Relaxed structures: Amm2 La4O4Se3(100) on P4/nbm BaAl2Te4(100)

4 cells of La4O4Se3(100) on 2 of BaAl2Te4(100), with [010] along [010]; the film is strained by +4.4% and +2.1% in the plane and −1.8% along its normal. The learned potential PET-MAD placed the film on the substrate, for up to three pairs of terminations. DFT then relaxed up to 6 Å on each side of the interface, with the rest of the substrate held and the rest of the film rigid, and the same atoms of each slab alone.

The interface (20 Al, 10 Ba, 48 La, 48 O, 36 Se and 40 Te atoms), relaxed in r2SCAN+rVV10:
202
Lattice="0 8.5429 0 -13.4352 0 0 0 0 60.48" pbc="T T F"
Te -11.756 2.79 6.585
Te -5.039 2.79 6.585
Te -8.393 5.761 6.584
Te -1.676 5.761 6.584
Al -6.718 4.273 7.945
Al -0.001 4.273 7.945
Al -10.075 4.275 7.971
Al -3.358 4.275 7.971
Ba -6.72 0 8.193
Ba -0.002 0 8.193
Te -8.398 2.844 9.428
Te -1.681 2.844 9.428
Te -11.755 5.702 9.428
Te -5.037 5.702 9.428
Te -11.742 1.444 10.896
Te -5.024 1.444 10.896
Te -8.409 7.101 10.893
Te -1.692 7.101 10.893
Al -10.076 0 12.318
Al -6.718 0 12.318
Al -3.359 0 12.318
Al 0 0 12.318
Ba -6.718 4.271 12.318
Ba 0 4.271 12.318
Te -8.407 1.436 13.754
Te -1.69 1.436 13.754
Te -11.745 7.107 13.754
Te -5.028 7.107 13.754
Te -11.745 2.836 15.154
Te -5.028 2.836 15.154
Te -8.407 5.707 15.154
Te -1.69 5.707 15.154
Ba -6.718 0 16.59
Ba 0 0 16.59
Al -10.076 4.271 16.59
Al -6.718 4.271 16.59
Al -3.359 4.271 16.59
Al 0 4.271 16.59
Te -8.407 2.836 18.026
Te -1.69 2.836 18.026
Te -11.745 5.707 18.026
Te -5.028 5.707 18.026
Te -11.745 1.436 19.425
Te -5.028 1.436 19.425
Te -8.407 7.107 19.425
Te -1.69 7.107 19.425
Al -10.076 0 20.861
Al -6.718 0 20.861
Al -3.359 0 20.861
Al 0 0 20.861
Ba -6.718 4.271 20.861
Ba 0 4.271 20.861
Te -8.395 1.401 22.31
Te -1.704 1.462 22.268
Te -11.75 7.103 22.289
Te -5.022 7.121 22.309
Te -11.839 2.865 23.622
Te -8.27 5.771 23.743
Te -5.029 2.745 23.84
Te -1.722 5.673 23.791
Al -10.135 4.376 24.907
Ba -0.05 0.042 24.976
Al -0.013 4.256 25.195
Al -6.697 4.22 25.271
Al -3.335 4.17 25.275
Ba -6.663 8.445 25.424
Te -8.664 2.677 26.161
Te -11.73 5.88 26.396
Te -1.555 2.804 26.724
Te -4.97 5.565 26.743
Se -7.305 8.101 28.57
Se -7.261 3.855 29.135
La -9.699 5.922 29.173
O -10.752 8.111 29.231
La -9.598 1.677 29.273
O -10.716 3.765 29.265
La -5.464 5.905 30.832
La -5.484 1.686 30.885
La -12.125 3.789 31.034
O -4.517 8.076 31.04
O -11.024 1.665 31.15
O -4.461 3.79 31.061
O -11.004 5.933 31.085
La -12.099 8.08 31.058
Se -1.182 1.658 31.613
Se -1.167 5.942 31.647
Se -7.823 3.803 31.744
Se -7.87 8.074 31.663
La -3.265 3.8 32.973
La -3.294 8.06 32.952
O -4.534 1.662 33.062
O -11.156 3.807 33.15
O -4.529 5.928 33.054
La -9.838 1.681 33.178
La -9.842 5.907 33.161
O -11.123 8.056 33.166
Se -0.94 1.64 34.102
Se -0.948 5.924 34.148
Se -7.718 8.061 34.198
Se -7.866 3.787 34.377
O -10.908 1.661 35.213
O -4.19 3.796 35.213
O -10.908 5.932 35.213
O -4.19 8.068 35.213
La -5.432 1.653 35.268
La -12.149 3.789 35.268
La -5.432 5.925 35.268
La -12.149 8.06 35.268
Se -0.407 1.594 37.257
La -9.692 1.695 37.256
O -4.108 1.654 37.257
Se -7.125 3.73 37.257
O -10.825 3.79 37.257
La -2.974 3.83 37.256
O -4.108 5.926 37.257
Se -0.407 5.866 37.257
La -9.692 5.966 37.256
Se -7.125 8.002 37.257
O -10.825 8.062 37.257
La -2.974 8.102 37.256
La -5.432 1.652 39.247
La -12.15 3.788 39.247
La -5.432 5.923 39.247
La -12.15 8.059 39.247
O -10.91 1.66 39.301
O -4.192 3.795 39.301
O -10.91 5.931 39.301
O -4.192 8.067 39.301
Se -1.055 1.68 40.204
Se -7.773 3.816 40.204
Se -1.055 5.952 40.204
Se -7.773 8.087 40.204
La -9.903 1.684 41.444
O -4.469 1.665 41.445
O -11.186 3.801 41.445
La -3.185 3.82 41.444
O -4.469 5.936 41.445
La -9.903 5.956 41.444
O -11.186 8.072 41.445
La -3.185 8.091 41.444
Se -1.057 1.68 42.69
Se -7.775 3.816 42.69
Se -1.057 5.952 42.69
Se -7.775 8.088 42.69
O -10.908 1.661 43.59
La -5.432 1.653 43.644
La -12.149 3.789 43.644
O -4.19 3.796 43.59
O -10.908 5.932 43.59
La -5.432 5.925 43.644
La -12.149 8.06 43.644
O -4.19 8.068 43.59
Se -0.407 1.594 45.633
La -9.692 1.695 45.632
O -4.108 1.654 45.633
Se -7.125 3.73 45.633
O -10.825 3.79 45.633
La -2.974 3.83 45.632
O -4.108 5.926 45.633
Se -0.407 5.866 45.633
La -9.692 5.966 45.632
Se -7.125 8.002 45.633
O -10.825 8.062 45.633
La -2.974 8.102 45.632
La -5.432 1.652 47.624
La -12.15 3.788 47.624
La -5.432 5.923 47.624
La -12.15 8.059 47.624
O -10.91 1.66 47.678
O -4.192 3.795 47.678
O -10.91 5.931 47.678
O -4.192 8.067 47.678
Se -1.055 1.68 48.581
Se -7.773 3.816 48.581
Se -1.055 5.952 48.581
Se -7.773 8.087 48.581
O -4.401 1.663 49.708
La -3.089 3.804 49.687
O -4.401 5.935 49.708
La -3.089 8.075 49.687
O -11.255 3.797 49.814
O -11.255 8.069 49.814
La -10.007 1.666 49.903
La -10.007 5.938 49.903
Se -7.875 3.819 51.137
Se -7.875 8.09 51.137
Se -1.156 1.679 51.209
Se -1.156 5.95 51.209
O -4.287 3.805 51.728
O -4.287 8.076 51.728
O -11.239 1.666 51.802
La -5.405 1.668 51.792
O -11.239 5.937 51.802
La -5.405 5.939 51.792
La -12.246 3.802 51.988
La -12.246 8.074 51.988
O -4.071 1.663 53.636
La -2.947 3.814 53.613
O -4.071 5.935 53.636
La -2.947 8.086 53.613
Se -0.636 1.674 53.982
Se -0.636 5.946 53.982

The strained slab of Amm2 La4O4Se3(100) alone (48 La, 48 O and 36 Se atoms), relaxed in r2SCAN+rVV10:
132
Lattice="0 8.5429 0 -13.4352 0 0 0 0 38.4" pbc="T T F"
Se -7.344 3.784 6.644
Se -7.344 8.055 6.644
La -9.661 1.647 7.009
O -10.79 3.782 6.966
La -9.661 5.919 7.009
O -10.79 8.054 6.966
La -5.551 1.645 8.635
La -5.551 5.916 8.635
La -12.133 3.782 8.812
O -4.552 3.78 8.823
La -12.133 8.054 8.812
O -4.552 8.051 8.823
O -11.026 1.647 8.873
O -11.026 5.918 8.873
Se -1.188 1.648 9.413
Se -7.916 3.784 9.363
Se -1.188 5.919 9.415
Se -7.916 8.056 9.363
La -3.329 3.779 10.726
La -3.329 8.05 10.726
O -4.576 1.644 10.819
O -4.576 5.915 10.819
La -9.865 1.644 10.944
O -11.177 3.781 10.918
La -9.865 5.916 10.944
O -11.177 8.052 10.918
Se -0.99 1.631 11.925
Se -0.991 5.903 11.929
Se -7.827 3.779 12.007
Se -7.827 8.05 12.007
O -10.955 1.646 12.975
La -5.479 1.638 13.03
La -12.196 3.774 13.03
O -4.238 3.781 12.975
O -10.955 5.917 12.975
La -5.479 5.909 13.03
La -12.196 8.045 13.03
O -4.238 8.053 12.975
O -4.155 1.639 15.018
Se -0.454 1.579 15.019
La -9.739 1.679 15.017
Se -7.172 3.715 15.019
O -10.872 3.775 15.018
La -3.021 3.815 15.017
O -4.155 5.911 15.018
Se -0.454 5.851 15.019
La -9.739 5.951 15.017
O -10.872 8.046 15.018
Se -7.172 7.987 15.019
La -3.021 8.087 15.017
La -5.48 1.637 17.009
La -12.197 3.773 17.009
La -5.48 5.908 17.009
La -12.197 8.044 17.009
O -10.957 1.645 17.063
O -4.239 3.78 17.063
O -10.957 5.916 17.063
O -4.239 8.052 17.063
Se -1.103 1.665 17.966
Se -7.82 3.801 17.966
Se -1.103 5.936 17.966
Se -7.82 8.072 17.966
O -4.516 1.65 19.207
La -9.95 1.669 19.206
O -11.233 3.786 19.207
La -3.232 3.805 19.206
La -9.95 5.941 19.206
O -4.516 5.921 19.207
O -11.233 8.057 19.207
La -3.232 8.076 19.206
Se -1.104 1.665 20.452
Se -7.822 3.801 20.452
Se -1.104 5.937 20.452
Se -7.822 8.072 20.452
O -10.955 1.646 21.352
La -5.479 1.638 21.406
La -12.196 3.774 21.406
O -4.238 3.781 21.352
O -10.955 5.917 21.352
La -5.479 5.909 21.406
La -12.196 8.045 21.406
O -4.238 8.053 21.352
O -4.155 1.639 23.395
Se -0.454 1.579 23.395
La -9.739 1.679 23.394
Se -7.172 3.715 23.395
O -10.872 3.775 23.395
La -3.021 3.815 23.394
O -4.155 5.911 23.395
Se -0.454 5.851 23.395
La -9.739 5.951 23.394
O -10.872 8.046 23.395
Se -7.172 7.987 23.395
La -3.021 8.087 23.394
O -10.957 1.645 25.439
La -5.48 1.637 25.385
La -12.197 3.773 25.385
O -4.239 3.78 25.439
O -10.957 5.916 25.439
La -5.48 5.908 25.385
La -12.197 8.044 25.385
O -4.239 8.052 25.439
Se -1.103 1.665 26.342
Se -7.82 3.801 26.342
Se -1.103 5.936 26.342
Se -7.82 8.072 26.342
La -3.136 3.789 27.449
La -3.136 8.06 27.449
O -4.448 1.648 27.47
O -4.448 5.919 27.47
O -11.302 3.782 27.576
O -11.302 8.054 27.576
La -10.054 1.651 27.665
La -10.054 5.922 27.665
Se -7.923 3.804 28.899
Se -7.923 8.075 28.899
Se -1.204 1.664 28.97
Se -1.204 5.935 28.97
O -4.334 3.789 29.49
O -4.334 8.061 29.49
O -11.287 1.651 29.564
La -5.453 1.653 29.553
O -11.287 5.922 29.564
La -5.453 5.924 29.553
La -12.293 3.787 29.75
La -12.293 8.059 29.75
O -4.118 1.648 31.397
La -2.994 3.799 31.375
O -4.118 5.92 31.397
La -2.994 8.07 31.375
Se -0.683 1.659 31.744
Se -0.683 5.931 31.744
